Relaxed structures from a DFT study of an O vacancy in amorphous Ga2O3

They can include metastable forms and reference structures, such as a clean host or a free molecule. Learned potentials proposed many of the starting structures, and made any amorphous part.

A periodic cell (Ga72O107, charge +2), relaxed in r2SCAN:
179
Lattice="12.8654 0 0 0 12.8654 0 0 0 12.8654" pbc="T T T"
O 2.194 9.476 0.074
O 12.771 12.011 0.111
Ga 10.774 6.296 0.237
Ga 5.8 4.225 0.286
O 5.03 11.141 0.294
O 6.337 7.076 0.379
Ga 6.857 11.273 0.361
O 3.355 0.907 0.528
O 1.81 6.237 0.65
Ga 7.95 6.398 0.623
O 12.138 9.204 0.587
Ga 1.821 1.994 0.726
Ga 6.989 1.413 0.778
O 9.792 10.251 1.037
O 2.469 3.73 1.07
Ga 2.19 7.974 1.108
Ga 5.245 8.327 1.144
Ga 11.471 11.127 1.148
O 12.71 4.282 1.366
Ga 4.35 12.452 1.41
O 8.263 2.532 1.458
Ga 11.511 1.517 1.733
O 10.687 12.754 1.851
O 5.821 0.646 2.013
O 0.492 1.589 1.977
O 11.117 6.524 2.004
O 3.773 7.67 2.013
O 5.559 4.013 2.127
Ga 1.552 5.097 2.101
O 7.469 11.47 2.138
O 8.419 5.662 2.25
Ga 12.174 8.703 2.403
Ga 8.591 10.071 2.45
O 6.081 9.224 2.471
O 8.504 8.264 2.591
O 10.728 2.911 2.657
O 1.113 8.291 2.665
Ga 11.65 4.726 2.803
O 12.213 10.626 2.831
O 3.851 11.469 2.907
Ga 3.98 3.667 3.131
Ga 6.916 4.934 3.05
O 2.95 2.195 3.321
O 3.121 5.317 3.255
Ga 9.755 6.852 3.375
O 5.978 6.471 3.475
Ga 9.925 12.537 3.526
Ga 6.803 12.85 3.483
Ga 9.13 2.649 3.609
O 0.415 5.334 3.607
O 8.52 0.823 3.701
Ga 1.237 1.793 3.667
Ga 4.141 6.901 3.705
Ga 7.167 7.852 3.85
O 11.038 8.302 3.85
Ga 5.183 10.049 3.861
O 9.452 10.819 3.918
O 1.23 0.037 4.139
O 7.609 3.605 4.097
O 10.499 5.218 4.131
Ga 1.951 8.921 4.203
O 3.79 8.872 4.309
Ga 2.764 11.951 4.264
Ga 12.747 11.586 4.353
O 11.405 0.164 4.493
O 6.053 11.533 4.6
O 8.533 6.985 4.823
O 1.549 10.588 4.799
O 6.012 1.128 4.892
O 0.074 2.551 4.856
O 4.807 3.78 4.88
O 6.327 8.942 5.034
Ga 10.428 9.646 4.968
Ga 6.385 2.845 5.271
O 10.023 2.794 5.332
Ga 0.758 6.073 5.279
O 1.701 7.611 5.451
Ga 11.429 1.647 5.642
O 4.148 6.564 5.58
O 11.829 10.592 5.714
Ga 10.806 4.653 5.835
O 3.618 12.256 5.878
O 1.9 4.675 5.981
Ga 3.788 4.83 6.011
Ga 5.469 12.602 6.043
O 12.108 6.187 6.327
O 9.263 9.165 6.276
Ga 0.837 3.264 6.419
Ga 9.044 7.289 6.632
Ga 3.24 7.745 6.724
O 9.494 5.469 6.836
Ga 6.325 8.784 6.815
O 7.036 3.358 6.882
O 11.93 3.562 6.941
O 1.529 1.756 7.146
O 3.003 9.55 7.242
Ga 2.598 11.355 7.157
O 11.584 0.706 7.279
Ga 12.552 10.431 7.403
O 8.912 11.587 7.357
O 7.422 7.493 7.519
O 6.32 0.091 7.6
O 5.95 10.396 7.596
O 0.881 11.815 7.635
Ga 8.315 4.46 7.711
O 0.241 8.737 7.742
O 4.306 4.67 7.751
O 4.93 8.001 7.861
Ga 10.185 12.656 8.044
O 2.338 6.868 8.145
Ga 11.987 7.109 8.05
O 10.292 7.847 8.113
Ga 9.57 9.638 8.096
O 4.652 2.062 8.233
Ga 2.881 2.272 8.321
Ga 5.781 3.61 8.316
Ga 7.329 11.502 8.345
Ga 0.274 0.735 8.522
O 11.059 10.834 8.57
O 3.669 11.684 8.627
Ga 4.372 9.816 8.709
O 9.634 3.629 8.803
Ga 11.547 3.756 8.763
O 6.957 5.074 8.769
Ga 6.152 6.758 8.831
O 2.108 3.799 9.018
O 12.07 5.485 9.122
Ga 1.612 8.378 9.051
Ga 3.107 5.463 9.182
Ga 5.915 0.861 9.28
O 8.149 9.936 9.252
O 9.561 0.792 9.425
O 12.568 2.393 9.436
O 2.017 1.066 9.541
O 6.843 2.474 9.476
Ga 8.66 2.384 9.707
O 4.712 6.101 9.909
O 2.96 9.202 9.925
O 0.171 7.665 9.971
O 7.251 12.487 9.974
Ga 3.111 12.549 10.116
O 12.424 12.673 10.062
O 5.277 10.166 10.363
Ga 1.298 2.799 10.53
O 6.699 7.574 10.461
Ga 6.93 9.388 10.535
Ga 11.399 11.058 10.464
O 4.619 0.636 10.641
Ga 0.276 5.897 10.661
O 2.154 5.835 10.813
O 0.125 10.127 10.905
O 10.541 9.35 11.039
Ga 8.742 0.115 11.137
O 0.246 4.16 11.386
O 8.789 2.124 11.51
O 3.027 3.137 11.451
Ga 5.267 6.846 11.544
Ga 12.193 8.542 11.541
O 2.703 11.511 11.533
Ga 3.752 9.884 11.578
O 10.372 12.162 11.602
Ga 12.177 0.55 11.757
O 0.893 1.629 12.014
Ga 4.203 1.829 11.954
O 12.135 6.749 12.045
O 7.627 9.868 12.218
Ga 2.739 4.899 12.344
O 4.444 8.348 12.322
Ga 1.141 10.823 12.27
Ga 9.376 9.231 12.433
O 4.545 5.326 12.477
O 5.792 2.457 12.617
O 7.52 4.74 12.647
O 7.584 12.856 12.636
Ga 11.999 3.613 12.679
O 10.348 4.521 12.677
O 9.305 7.364 12.713
O 11.291 1.9 12.784
Ga 8.858 3.418 12.822

A periodic cell (Ga72O107, charge +2), relaxed in HSE06:
179
Lattice="12.8654 0 0 0 12.8654 0 0 0 12.8654" pbc="T T T"
O 2.186 9.469 0.066
O 12.773 12.018 0.109
Ga 10.744 6.289 0.232
Ga 5.795 4.216 0.293
O 5.044 11.159 0.303
O 6.323 7.073 0.375
Ga 6.864 11.275 0.366
O 3.351 0.905 0.532
Ga 7.932 6.395 0.617
O 12.15 9.214 0.604
Ga 1.817 2 0.711
O 1.81 6.241 0.655
Ga 6.985 1.406 0.775
O 9.806 10.256 1.034
O 2.453 3.734 1.07
Ga 2.188 7.976 1.114
Ga 5.236 8.322 1.144
Ga 11.479 11.139 1.15
O 8.253 2.53 1.441
O 12.699 4.271 1.357
Ga 4.354 12.454 1.416
Ga 11.516 1.528 1.725
O 10.709 12.762 1.866
O 5.832 0.637 2.017
O 0.496 1.597 1.972
O 11.079 6.482 1.998
O 3.769 7.665 2.011
O 5.547 4.025 2.133
Ga 1.543 5.094 2.095
O 7.477 11.46 2.141
O 8.388 5.681 2.25
Ga 12.196 8.744 2.417
Ga 8.615 10.077 2.45
O 6.071 9.217 2.467
O 8.503 8.279 2.603
O 10.722 2.905 2.659
O 1.121 8.306 2.673
Ga 11.637 4.729 2.788
O 12.22 10.643 2.836
O 3.851 11.476 2.91
Ga 3.976 3.677 3.145
Ga 6.907 4.935 3.055
O 2.944 2.214 3.337
O 3.115 5.321 3.255
Ga 9.751 6.85 3.368
O 5.976 6.471 3.496
Ga 9.939 12.539 3.532
Ga 6.812 12.847 3.485
Ga 9.134 2.644 3.62
O 0.409 5.325 3.595
O 8.531 0.819 3.696
Ga 1.238 1.783 3.66
Ga 4.141 6.9 3.705
Ga 7.166 7.855 3.847
O 11.039 8.308 3.825
Ga 5.187 10.046 3.856
O 9.473 10.821 3.915
O 1.234 0.029 4.125
O 7.608 3.598 4.086
O 10.492 5.21 4.126
Ga 1.961 8.918 4.216
O 3.795 8.865 4.295
Ga 2.766 11.948 4.265
Ga 12.756 11.582 4.366
O 11.406 0.142 4.521
O 6.042 11.538 4.594
O 8.538 6.995 4.818
O 1.558 10.587 4.794
O 6.032 1.131 4.898
O 0.082 2.525 4.866
O 4.808 3.783 4.888
O 6.331 8.947 5.032
Ga 10.438 9.64 4.963
O 10.034 2.784 5.333
Ga 6.39 2.851 5.27
Ga 0.765 6.063 5.261
O 1.692 7.609 5.457
Ga 11.434 1.636 5.645
O 4.125 6.563 5.581
O 11.853 10.556 5.717
Ga 10.796 4.647 5.824
O 3.615 12.255 5.878
O 1.896 4.667 5.977
Ga 3.785 4.83 6.017
Ga 5.464 12.611 6.034
O 12.106 6.183 6.293
O 9.277 9.167 6.272
Ga 0.837 3.256 6.416
Ga 9.034 7.293 6.625
Ga 3.233 7.738 6.737
O 9.491 5.471 6.826
Ga 6.318 8.779 6.81
O 7.044 3.377 6.874
O 11.936 3.583 6.936
O 1.534 1.762 7.157
O 3.015 9.547 7.227
Ga 2.6 11.347 7.157
O 11.586 0.706 7.283
Ga 12.555 10.408 7.416
O 8.919 11.585 7.376
O 7.418 7.496 7.514
O 6.303 0.072 7.599
O 5.962 10.378 7.612
O 0.881 11.793 7.633
Ga 8.32 4.471 7.719
O 4.306 4.667 7.752
O 0.224 8.707 7.788
O 4.932 7.994 7.857
Ga 11.967 7.096 7.988
O 10.287 7.847 8.095
Ga 9.564 9.643 8.09
Ga 10.196 12.652 8.053
O 4.657 2.068 8.232
O 2.345 6.861 8.16
Ga 2.887 2.259 8.334
Ga 5.787 3.612 8.302
Ga 7.329 11.499 8.348
Ga 0.275 0.743 8.524
O 11.061 10.825 8.572
O 3.665 11.672 8.625
Ga 4.379 9.814 8.701
O 9.647 3.65 8.81
Ga 11.565 3.79 8.758
O 6.953 5.08 8.761
Ga 6.15 6.762 8.835
O 2.134 3.786 9.034
O 12.098 5.527 9.102
Ga 1.616 8.351 9.078
Ga 3.112 5.454 9.193
Ga 5.924 0.869 9.27
O 8.152 9.934 9.257
O 9.553 0.795 9.414
O 12.582 2.414 9.41
O 6.861 2.476 9.447
O 2.018 1.052 9.54
Ga 8.675 2.39 9.694
O 4.71 6.105 9.911
O 2.967 9.206 9.906
O 7.253 12.497 9.966
O 0.239 7.692 10.078
Ga 3.12 12.543 10.111
O 12.401 12.692 10.052
O 5.277 10.153 10.361
Ga 1.29 2.812 10.53
O 6.691 7.577 10.461
Ga 6.932 9.388 10.537
Ga 11.395 11.06 10.468
O 4.615 0.65 10.625
Ga 0.273 5.915 10.682
O 2.151 5.797 10.823
O 0.112 10.155 10.924
Ga 8.739 0.125 11.132
O 10.553 9.353 11.06
O 0.196 4.16 11.352
O 8.784 2.127 11.495
O 3.01 3.122 11.477
Ga 5.263 6.846 11.544
O 2.712 11.5 11.525
Ga 12.205 8.553 11.57
Ga 3.742 9.867 11.556
O 10.367 12.172 11.589
Ga 12.174 0.551 11.754
O 0.88 1.639 12.007
Ga 4.198 1.82 11.956
O 12.101 6.749 12.054
O 7.632 9.873 12.216
O 4.442 8.349 12.321
Ga 1.149 10.832 12.272
Ga 2.748 4.895 12.356
Ga 9.375 9.233 12.436
O 4.55 5.315 12.468
O 5.78 2.451 12.628
O 7.586 12.855 12.634
Ga 11.981 3.621 12.67
O 10.328 4.514 12.671
O 7.508 4.738 12.65
O 9.285 7.369 12.723
O 11.295 1.901 12.781
Ga 8.841 3.415 12.81

A periodic cell (Ga72O107, charge +2), relaxed in r2SCAN:
179
Lattice="12.8654 0 0 0 12.8654 0 0 0 12.8654" pbc="T T T"
Ga 5.941 4.132 0.026
Ga 10.737 6.411 0.153
O 6.471 6.892 0.219
O 4.882 11.118 0.172
O 3.296 0.889 0.52
Ga 8.83 3.841 0.539
O 12.247 9.451 0.478
Ga 6.712 11.106 0.462
O 1.825 6.233 0.568
Ga 6.96 1.291 0.703
Ga 1.848 2.005 1.002
O 2.558 3.797 1.034
Ga 2.247 7.962 1.008
Ga 8.05 6.92 1.053
Ga 5.321 8.041 1.085
O 9.804 10.049 1.142
Ga 11.342 11.213 1.084
O 8.342 2.291 1.32
Ga 4.261 12.408 1.359
O 12.764 4.135 1.451
Ga 11.349 1.495 1.724
O 8.153 5.167 1.732
O 5.485 4.019 1.894
O 10.512 12.737 1.859
O 5.803 0.513 1.958
O 0.325 1.429 2.018
O 10.969 6.291 1.962
O 3.778 7.681 1.976
Ga 1.491 5.159 2.057
O 6.153 9.337 2.077
O 7.568 11.403 2.131
Ga 12.377 9.051 2.326
Ga 8.496 9.847 2.477
O 10.567 2.915 2.635
O 8.469 7.903 2.635
O 1.214 8.389 2.56
O 12.299 10.876 2.74
Ga 3.835 3.66 2.777
Ga 11.591 4.631 2.811
O 3.747 11.452 2.828
O 2.647 2.208 2.968
O 5.981 6.592 3.033
Ga 6.78 4.801 3.063
O 3.065 5.327 3.2
Ga 6.756 12.688 3.436
O 0.329 5.439 3.545
Ga 10.231 6.985 3.534
Ga 4.194 6.835 3.626
Ga 9.882 12.333 3.579
Ga 1.046 1.707 3.709
Ga 9.031 2.448 3.684
O 11.332 8.454 3.747
Ga 5.375 9.809 3.706
O 8.489 0.629 3.804
O 7.343 3.153 3.773
O 9.403 10.582 3.957
Ga 2.066 8.917 4.122
O 10.492 5.223 4.187
Ga 7.378 7.304 4.225
O 3.916 8.797 4.305
Ga 2.826 11.923 4.286
O 1.266 0.042 4.379
Ga 12.761 11.582 4.412
O 6.094 11.29 4.495
O 11.325 0.11 4.565
O 4.591 3.605 4.599
O 5.828 0.805 4.83
O 7.339 5.551 4.826
O 1.59 10.541 4.762
O 12.768 2.526 4.88
O 6.518 8.74 4.898
Ga 6.09 2.55 5.023
O 9.207 7.602 4.989
Ga 10.341 9.48 5.145
Ga 0.7 6.117 5.23
O 1.804 7.56 5.321
O 9.929 2.769 5.35
O 4.252 6.447 5.505
O 11.829 10.523 5.658
Ga 11.274 1.567 5.763
Ga 3.696 4.714 5.811
Ga 10.686 4.608 5.905
O 1.801 4.671 5.871
O 3.707 12.048 5.906
Ga 5.635 12.246 6.133
O 12.065 6.23 6.312
Ga 0.722 3.303 6.383
Ga 7.613 4.87 6.522
O 6.779 3.212 6.561
Ga 3.326 7.708 6.584
Ga 6.552 8.984 6.71
O 9.495 9.311 6.784
O 9.345 5.388 6.876
Ga 9.248 7.322 6.879
O 11.87 3.645 7.008
O 1.504 1.816 7.082
Ga 2.533 11.287 7.123
O 6.361 10.697 7.215
O 2.829 9.44 7.294
O 7.465 7.532 7.365
Ga 12.44 10.4 7.386
O 6.541 0.241 7.541
O 11.463 0.95 7.525
O 4.127 4.449 7.575
O 0.199 8.673 7.621
O 0.81 11.811 7.617
O 5.033 8.248 7.714
O 2.41 6.841 8.013
O 4.61 1.943 8.136
Ga 5.734 3.532 8.117
Ga 12.094 7.032 8.068
O 6.771 5.141 8.163
Ga 2.865 2.282 8.285
Ga 0.308 0.828 8.362
O 10.334 7.518 8.4
Ga 7.58 11.704 8.387
Ga 6.153 6.819 8.637
O 11.123 10.573 8.638
O 3.655 11.559 8.587
Ga 9.788 9.289 8.729
Ga 1.643 8.384 8.845
Ga 4.2 9.694 8.785
Ga 11.565 3.772 8.863
O 9.217 12.499 8.939
O 2.083 3.786 9.009
Ga 3.108 5.422 9.063
Ga 5.853 0.878 9.219
Ga 10.242 1.129 9.15
O 9.859 3.059 9.151
O 12.188 5.456 9.171
O 8.117 9.956 9.217
O 1.937 0.971 9.457
O 12.663 2.418 9.487
O 6.683 2.603 9.511
O 4.723 6.134 9.69
O 0.241 7.671 9.89
O 2.869 9.109 9.972
O 6.867 12.336 10.015
O 11.789 0.147 10.147
Ga 3.058 12.471 10.061
O 6.714 7.576 10.286
O 5.197 10.079 10.319
Ga 8.257 2.974 10.386
Ga 11.213 11.213 10.354
Ga 6.879 9.406 10.492
O 4.486 0.649 10.558
Ga 1.344 2.877 10.567
Ga 0.36 5.944 10.709
O 2.23 5.833 10.753
O 10.387 9.043 10.761
O 12.794 10.263 10.826
O 9.134 1.444 10.899
Ga 8.43 12.607 11.017
Ga 12.123 8.571 11.276
O 3.087 3.179 11.37
Ga 5.308 6.832 11.358
O 0.282 4.221 11.457
O 2.549 11.471 11.471
O 9.835 11.434 11.588
Ga 3.738 9.894 11.67
Ga 12.371 0.744 11.82
Ga 4.112 1.772 11.931
O 7.679 4.062 11.922
O 12.174 6.866 12.042
O 1.014 1.741 12.112
O 7.523 9.792 12.212
Ga 2.841 4.902 12.28
O 4.679 5.27 12.257
O 4.472 8.248 12.272
Ga 9.386 9.536 12.256
Ga 0.985 10.739 12.267
O 5.74 2.32 12.57
O 7.429 12.679 12.613
Ga 12.003 3.653 12.714
O 10.378 4.585 12.692
O 11.289 1.938 12.78
O 9.326 7.539 12.77
O 2.189 9.461 12.86
O 12.635 12.081 12.859

A periodic cell (Ga72O107, charge +2), relaxed in HSE06:
179
Lattice="12.8654 0 0 0 12.8654 0 0 0 12.8654" pbc="T T T"
Ga 5.941 4.109 0.011
O 2.196 9.431 0.009
Ga 10.749 6.434 0.17
O 6.475 6.896 0.203
O 4.84 11.14 0.16
O 3.285 0.901 0.513
Ga 8.823 3.854 0.543
O 1.804 6.23 0.581
O 12.331 9.548 0.596
Ga 6.64 11.002 0.562
Ga 6.92 1.286 0.76
Ga 1.843 2.014 0.999
O 2.557 3.803 1.031
Ga 2.224 7.952 1.039
Ga 8.039 6.946 1.06
Ga 5.282 8.006 1.052
O 9.842 10.097 1.102
Ga 11.402 11.236 1.133
O 8.324 2.296 1.301
Ga 4.222 12.411 1.358
O 12.762 4.124 1.463
Ga 11.354 1.512 1.717
O 8.148 5.187 1.723
O 5.492 4.014 1.89
O 10.539 12.75 1.882
O 5.781 0.483 1.996
O 0.325 1.435 2.022
O 10.97 6.296 1.979
O 3.767 7.613 1.958
O 6.039 9.378 1.98
Ga 1.503 5.148 2.062
O 7.562 11.335 2.192
Ga 12.436 9.119 2.408
Ga 8.62 9.868 2.484
O 10.561 2.917 2.638
O 8.448 7.961 2.617
O 1.245 8.412 2.614
Ga 3.846 3.651 2.786
Ga 11.604 4.631 2.818
O 12.313 10.931 2.823
O 3.626 11.487 2.79
O 2.638 2.222 2.959
O 5.992 6.601 3.022
Ga 6.786 4.805 3.053
O 3.075 5.307 3.209
O 0.345 5.446 3.542
Ga 6.759 12.664 3.457
Ga 4.201 6.822 3.62
Ga 10.282 6.983 3.567
Ga 9.917 12.368 3.606
Ga 1.046 1.717 3.71
Ga 9.038 2.449 3.702
Ga 5.396 9.772 3.677
O 8.498 0.63 3.786
O 7.356 3.162 3.777
O 11.344 8.478 3.773
O 9.468 10.611 3.969
O 10.534 5.224 4.205
Ga 7.396 7.306 4.21
Ga 2.094 8.941 4.17
O 3.935 8.776 4.272
Ga 2.825 11.95 4.301
O 1.274 0.074 4.423
O 5.979 11.298 4.458
Ga 12.78 11.628 4.479
O 11.338 0.136 4.601
O 4.594 3.584 4.608
O 7.323 5.556 4.818
O 1.613 10.561 4.814
O 5.888 0.801 4.857
O 12.784 2.543 4.887
O 6.54 8.748 4.87
Ga 6.107 2.551 5.03
O 9.205 7.579 4.965
Ga 0.725 6.112 5.231
Ga 10.388 9.515 5.161
O 1.823 7.558 5.333
O 9.941 2.776 5.356
O 4.259 6.438 5.497
O 11.849 10.554 5.696
Ga 11.291 1.589 5.78
Ga 3.706 4.707 5.814
Ga 10.691 4.599 5.919
O 1.812 4.665 5.873
O 3.687 12.072 5.924
Ga 5.602 12.245 6.134
O 12.092 6.226 6.315
Ga 0.73 3.306 6.396
Ga 7.603 4.885 6.515
O 6.773 3.23 6.566
Ga 3.349 7.691 6.585
Ga 6.573 9.003 6.687
O 9.524 9.286 6.762
O 9.339 5.39 6.857
Ga 9.255 7.319 6.862
O 11.881 3.658 7.021
O 1.511 1.833 7.11
O 6.455 10.73 7.124
Ga 2.522 11.271 7.121
O 7.471 7.544 7.338
O 2.832 9.422 7.285
Ga 12.438 10.409 7.423
O 11.522 1.006 7.526
O 6.404 0.235 7.579
O 4.136 4.469 7.576
O 0.19 8.682 7.622
O 0.813 11.806 7.643
O 5.054 8.28 7.704
O 2.432 6.831 8.005
Ga 5.738 3.546 8.129
Ga 12.088 7.006 8.062
O 4.599 1.998 8.216
O 6.768 5.162 8.152
Ga 2.856 2.284 8.32
Ga 7.609 11.761 8.312
Ga 0.321 0.838 8.39
O 10.336 7.522 8.385
O 9.241 12.556 8.351
Ga 6.167 6.841 8.629
O 3.627 11.525 8.596
Ga 9.759 9.295 8.713
O 11.122 10.546 8.676
Ga 1.651 8.373 8.798
Ga 4.179 9.677 8.8
Ga 11.563 3.728 8.879
Ga 10.156 1.063 9.029
O 2.091 3.797 9.031
Ga 3.122 5.422 9.066
Ga 5.846 0.884 9.245
O 9.858 3.022 9.158
O 12.149 5.424 9.189
O 8.106 9.977 9.194
O 1.95 0.956 9.473
O 12.69 2.414 9.525
O 6.693 2.605 9.516
O 4.732 6.152 9.679
O 0.24 7.61 9.816
O 2.849 9.079 9.962
O 6.974 12.37 9.989
O 11.77 0.134 10.126
Ga 3.046 12.437 10.076
O 6.712 7.604 10.271
O 5.18 10.086 10.319
Ga 8.28 2.926 10.367
Ga 11.234 11.216 10.37
Ga 6.875 9.44 10.475
O 4.494 0.599 10.578
Ga 1.351 2.894 10.591
Ga 0.359 5.914 10.699
O 10.33 9.001 10.742
O 9.115 1.323 10.776
O 2.228 5.82 10.759
O 12.751 10.199 10.864
Ga 12.062 8.501 11.099
Ga 8.351 12.578 11.187
Ga 5.32 6.836 11.339
O 3.092 3.17 11.383
O 0.281 4.226 11.484
O 2.49 11.425 11.46
O 9.778 11.404 11.5
Ga 3.712 9.886 11.677
Ga 12.358 0.764 11.786
Ga 4.107 1.753 11.922
O 7.695 4.008 11.91
O 12.159 6.893 12.011
O 0.996 1.754 12.122
O 4.696 5.26 12.24
O 4.469 8.238 12.242
Ga 9.37 9.536 12.246
O 7.512 9.807 12.208
Ga 2.852 4.906 12.288
Ga 0.933 10.666 12.321
O 5.728 2.298 12.585
Ga 11.995 3.66 12.727
O 10.381 4.607 12.72
O 7.37 12.63 12.726
O 11.278 1.949 12.772
O 9.337 7.557 12.802
O 12.602 12.089 12.81

A periodic cell (Ga72O107), relaxed in r2SCAN:
179
Lattice="12.8654 0 0 0 12.8654 0 0 0 12.8654" pbc="T T T"
O 2.175 9.59 0.131
O 12.765 12.082 0.126
Ga 10.713 6.316 0.187
Ga 5.795 4.21 0.289
O 6.31 7.31 0.343
O 5.114 10.379 0.303
Ga 6.734 11.201 0.328
O 3.323 1.139 0.584
Ga 1.744 2.151 0.62
Ga 7.863 6.511 0.628
Ga 6.964 1.414 0.743
O 1.835 6.356 0.656
O 12.164 9.237 0.658
O 2.417 3.847 1.035
O 9.809 10.29 1.049
Ga 2.326 8.073 1.141
Ga 5.204 8.62 1.104
Ga 11.519 11.121 1.183
O 12.68 4.287 1.275
O 8.242 2.542 1.409
Ga 11.525 1.522 1.704
O 0.509 1.632 1.948
O 10.717 12.758 1.853
O 11.068 6.443 1.956
O 5.858 0.848 2.117
O 5.566 4.031 2.138
Ga 1.519 5.195 2.056
O 7.406 11.483 2.078
O 8.391 5.684 2.197
O 3.856 7.837 2.161
Ga 3.984 0.703 2.287
Ga 8.547 10.086 2.414
Ga 12.332 8.797 2.487
O 10.722 2.9 2.627
O 8.558 8.268 2.554
O 6.148 9.141 2.644
Ga 11.622 4.714 2.73
O 1.242 8.395 2.735
O 12.264 10.677 2.906
Ga 6.954 4.939 3.058
O 2.98 2.27 3.182
Ga 3.999 3.804 3.152
O 3.104 5.39 3.232
Ga 9.784 6.869 3.327
O 3.393 10.455 3.339
O 0.394 5.321 3.547
Ga 10 12.515 3.541
Ga 6.827 12.813 3.473
Ga 1.252 1.679 3.64
Ga 9.14 2.615 3.595
O 6.015 6.429 3.569
O 8.564 0.785 3.679
Ga 4.184 6.891 3.798
Ga 7.178 7.878 3.817
O 11.088 8.305 3.821
O 9.424 10.82 3.887
Ga 5.14 9.899 4.014
Ga 3.107 12.141 3.951
O 7.619 3.574 4.08
O 10.476 5.184 4.08
O 1.346 12.79 4.095
Ga 2.205 9.15 4.228
O 11.482 0.155 4.489
O 5.942 11.534 4.524
Ga 12.857 11.539 4.483
O 0.126 2.489 4.833
O 8.57 6.976 4.776
O 3.97 8.593 4.806
O 6.077 1.088 4.924
O 4.766 3.663 4.898
Ga 10.408 9.635 4.925
O 6.531 8.998 5.112
Ga 0.81 6.104 5.191
Ga 6.407 2.814 5.27
O 10.044 2.767 5.305
O 1.422 10.512 5.281
O 1.756 7.613 5.357
Ga 11.449 1.625 5.635
O 4.206 6.357 5.646
Ga 10.811 4.641 5.776
O 11.695 10.644 5.762
O 3.619 12.247 5.792
O 1.888 4.632 5.926
Ga 5.436 12.558 6.045
Ga 3.764 4.697 6.079
O 12.118 6.167 6.208
O 9.261 9.145 6.244
Ga 0.839 3.238 6.407
Ga 9.028 7.273 6.587
Ga 3.304 7.716 6.609
O 9.51 5.447 6.808
O 7.048 3.38 6.87
O 11.933 3.569 6.905
Ga 6.34 8.741 6.859
Ga 2.486 11.237 6.904
O 1.55 1.73 7.114
O 11.577 0.705 7.273
O 2.917 9.454 7.347
O 8.925 11.573 7.339
Ga 12.563 10.387 7.367
O 7.439 7.426 7.534
O 6.339 0.064 7.575
O 5.929 10.379 7.585
Ga 8.326 4.479 7.725
O 0.852 11.788 7.691
O 4.308 4.581 7.806
O 0.193 8.675 7.758
Ga 11.974 7.093 7.879
O 4.946 7.965 7.867
Ga 10.207 12.621 8.049
O 2.374 6.834 8.105
O 10.288 7.819 8.06
Ga 9.589 9.626 8.05
O 4.661 2.014 8.21
Ga 2.886 2.224 8.315
Ga 5.804 3.568 8.327
Ga 7.33 11.462 8.307
Ga 0.286 0.693 8.505
O 3.607 11.673 8.477
O 11.06 10.811 8.576
Ga 11.583 3.813 8.739
Ga 4.325 9.848 8.709
O 9.657 3.648 8.823
O 6.965 5.045 8.802
Ga 6.129 6.73 8.854
O 2.101 3.775 8.97
O 12.122 5.573 9.038
Ga 1.7 8.383 8.981
Ga 3.106 5.451 9.171
O 8.148 9.886 9.191
Ga 5.912 0.821 9.251
O 9.531 0.761 9.413
O 6.866 2.426 9.448
O 12.572 2.404 9.355
O 2.003 1.043 9.534
Ga 8.688 2.367 9.698
O 4.708 6.051 9.933
O 7.23 12.433 9.948
O 2.968 9.246 9.953
Ga 3.114 12.484 10.01
O 12.347 12.713 10.049
O 0.374 7.765 10.129
O 5.286 10.137 10.358
Ga 1.26 2.846 10.475
O 6.655 7.573 10.472
Ga 6.95 9.382 10.519
Ga 11.396 11.055 10.47
O 4.598 0.626 10.6
Ga 0.271 5.977 10.644
O 2.141 5.769 10.799
O 0.146 10.24 10.969
Ga 8.671 0.066 11.13
O 10.623 9.346 11.062
O 0.104 4.191 11.245
O 2.975 3.145 11.449
O 8.728 2.106 11.511
O 2.788 11.563 11.526
Ga 5.206 6.873 11.573
Ga 12.319 8.601 11.603
Ga 3.784 9.835 11.65
O 10.319 12.162 11.595
Ga 12.106 0.563 11.745
Ga 4.17 1.824 11.911
O 0.801 1.704 11.962
O 12.088 6.779 12.025
O 7.733 9.953 12.122
Ga 1.214 10.957 12.282
Ga 2.757 4.972 12.351
O 4.098 8.119 12.352
Ga 9.43 9.272 12.43
O 4.561 5.327 12.512
O 5.769 2.463 12.581
Ga 11.933 3.637 12.598
O 10.287 4.541 12.591
O 7.472 4.812 12.643
O 7.396 12.819 12.583
O 9.264 7.403 12.692
O 11.236 1.916 12.769
Ga 8.799 3.461 12.784
